Relaxed structures: P-3m1 Co2AlSi2(0001) on P63/mmc MnAs(10-11)

4 cells of Co2AlSi2(0001) on 2 of MnAs(10-11), with [11-20] along [1-210]; the film is strained by −2.8% and −3.8% in the plane and +2.1% along its normal. The learned potential PET-MAD placed the film on the substrate, for up to three pairs of terminations. DFT then relaxed up to 6 Å on each side of the interface, with the rest of the substrate held and the rest of the film rigid, and the same atoms of each slab alone.

The interface (12 Al, 20 As, 24 Co, 20 Mn and 24 Si atoms), relaxed in r2SCAN+rVV10:
100
Lattice="3.736 0 0 0 13.0838 0 0 0 40.32" pbc="T T F"
As 0 0.843 6.849
As 1.868 7.385 6.849
Mn 1.868 2.612 7.083
Mn 0 9.154 7.083
As 0 4.381 7.317
As 1.868 10.923 7.317
Mn 1.868 0.141 8.489
Mn 0 6.683 8.489
As 1.868 2.443 9.661
As 0 8.985 9.661
Mn 0 4.212 9.895
Mn 1.868 10.754 9.895
As 1.868 5.981 10.13
As 0 12.523 10.13
Mn 0 1.741 11.301
Mn 1.868 8.283 11.301
As 0 4.044 12.473
As 1.868 10.585 12.473
Mn 1.868 5.812 12.707
Mn 0 12.354 12.707
As 1.868 1.039 12.942
As 0 7.581 12.942
Mn 1.868 3.341 14.113
Mn 0 9.883 14.113
As 0 12.202 15.231
As 1.868 5.635 15.33
Mn 1.868 0.896 15.511
Mn 0 7.412 15.537
As 1.868 9.154 15.685
As 0 2.66 15.768
Mn 1.868 11.394 16.787
Mn 0.001 4.964 17.021
As 1.869 0.588 18.049
As 0.001 7.358 18.206
As 0.001 10.576 18.221
Mn 0.001 2.325 18.444
As 1.869 4.143 18.584
Mn 1.869 9.208 19.202
Mn 0 12.651 19.458
Mn 1.87 6.511 19.762
Si 1.871 4.469 21.033
Si 0.002 7.927 20.982
Si 1.871 11.25 20.963
Si 0.003 1.453 21.06
Co 0.003 5.755 21.72
Co 1.87 8.988 21.706
Co 0.003 12.286 21.876
Co 1.871 2.464 21.963
Al 1.871 0.286 22.589
Al 0.003 3.578 22.614
Al 1.871 6.82 22.634
Al 0.003 10.102 22.552
Co 0.003 1.374 23.44
Co 1.871 4.675 23.411
Co 0.003 7.937 23.358
Co 1.871 11.169 23.384
Si 0.003 5.758 24.238
Si 1.871 9.031 24.232
Si 0.003 12.279 24.249
Si 1.871 2.465 24.274
Si 0.003 7.924 25.648
Si 0.003 1.371 25.674
Si 1.871 4.651 25.668
Si 1.871 11.188 25.654
Co 1.871 2.472 26.516
Co 0.003 5.743 26.516
Co 1.871 9.014 26.516
Co 0.003 12.285 26.516
Al 1.871 0.295 27.29
Al 0.003 3.566 27.29
Al 1.871 6.837 27.29
Al 0.003 10.108 27.29
Co 0.003 1.388 28.071
Co 1.871 4.659 28.071
Co 0.003 7.93 28.071
Co 1.871 11.201 28.071
Si 1.871 2.48 28.918
Si 0.003 5.751 28.918
Si 1.871 9.022 28.918
Si 0.003 12.293 28.918
Si 0.001 1.381 30.344
Si 1.869 4.652 30.344
Si 0.001 7.923 30.344
Si 1.869 11.194 30.344
Co 1.87 2.477 31.161
Co 0.002 5.748 31.161
Co 1.87 9.019 31.161
Co 0.002 12.29 31.161
Al 1.87 0.299 32.027
Al 0.002 3.57 32.027
Al 1.87 6.841 32.027
Al 0.002 10.112 32.027
Co 0.003 1.392 32.76
Co 1.871 4.663 32.76
Co 0.003 7.934 32.76
Co 1.871 11.205 32.76
Si 1.87 2.484 33.516
Si 0.002 5.755 33.516
Si 1.87 9.026 33.516
Si 0.002 12.297 33.516

The strained slab of P-3m1 Co2AlSi2(0001) alone (12 Al, 24 Co and 24 Si atoms), relaxed in r2SCAN+rVV10:
60
Lattice="3.736 0 0 0 13.0838 0 0 0 25.6" pbc="T T F"
Si 3.732 1.661 6.556
Si 1.864 4.932 6.556
Si 3.732 8.203 6.556
Si 1.864 11.474 6.556
Co 1.864 2.756 7.311
Co 3.732 6.027 7.311
Co 1.864 9.298 7.311
Co 3.732 12.569 7.311
Al 1.864 0.574 8.066
Al 3.732 3.845 8.066
Al 1.864 7.116 8.066
Al 3.732 10.387 8.066
Co 3.732 1.662 8.91
Co 1.864 4.933 8.91
Co 3.732 8.204 8.91
Co 1.864 11.475 8.91
Si 1.864 2.761 9.743
Si 3.732 6.032 9.743
Si 1.864 9.303 9.743
Si 3.732 12.574 9.743
Si 3.732 1.661 11.166
Si 1.864 4.932 11.166
Si 3.732 8.203 11.166
Si 1.864 11.474 11.166
Co 1.864 2.758 12.023
Co 3.732 6.029 12.023
Co 1.864 9.3 12.023
Co 3.732 12.571 12.023
Al 1.865 0.58 12.797
Al 3.732 3.851 12.797
Al 1.865 7.122 12.797
Al 3.732 10.393 12.797
Co 3.732 1.673 13.578
Co 1.864 4.944 13.578
Co 3.732 8.215 13.578
Co 1.864 11.486 13.578
Si 1.865 2.765 14.425
Si 3.733 6.036 14.425
Si 1.865 9.307 14.425
Si 3.733 12.578 14.425
Si 3.731 1.666 15.851
Si 1.863 4.937 15.851
Si 3.731 8.208 15.851
Si 1.863 11.479 15.851
Co 1.863 2.762 16.669
Co 3.731 6.033 16.669
Co 1.863 9.304 16.669
Co 3.731 12.575 16.669
Al 1.863 0.584 17.535
Al 3.732 3.855 17.535
Al 1.863 7.126 17.535
Al 3.732 10.397 17.535
Co 3.732 1.678 18.267
Co 1.864 4.949 18.267
Co 3.732 8.22 18.267
Co 1.864 11.491 18.267
Si 1.863 2.769 19.023
Si 3.731 6.04 19.023
Si 1.863 9.312 19.023
Si 3.731 12.582 19.023
